Relaxed surfaces of PtTe (R-3m)

Miller indices refer to the conventional cell with roughly a = 4.0 Å, c = 20.3 Å. A slab's termination, or an adsorbate's site, needn't be the most stable one. Unless it was free, the lattice is the bulk crystal's, which may come from another functional.

A (0001) slab (4 Pt and 4 Te atoms), relaxed in r2SCAN:
8
Lattice="4.005 0 0 -2.0025 3.4684 0 0 0 25.4059" pbc="T T F"
Te 0 0 7.148
Pt 2.003 1.156 8.34
Pt 0 0 10
Te 2.003 1.156 11.219
Te 0 2.312 14.187
Pt 0 0 15.406
Pt 0 2.312 17.066
Te 0 0 18.258
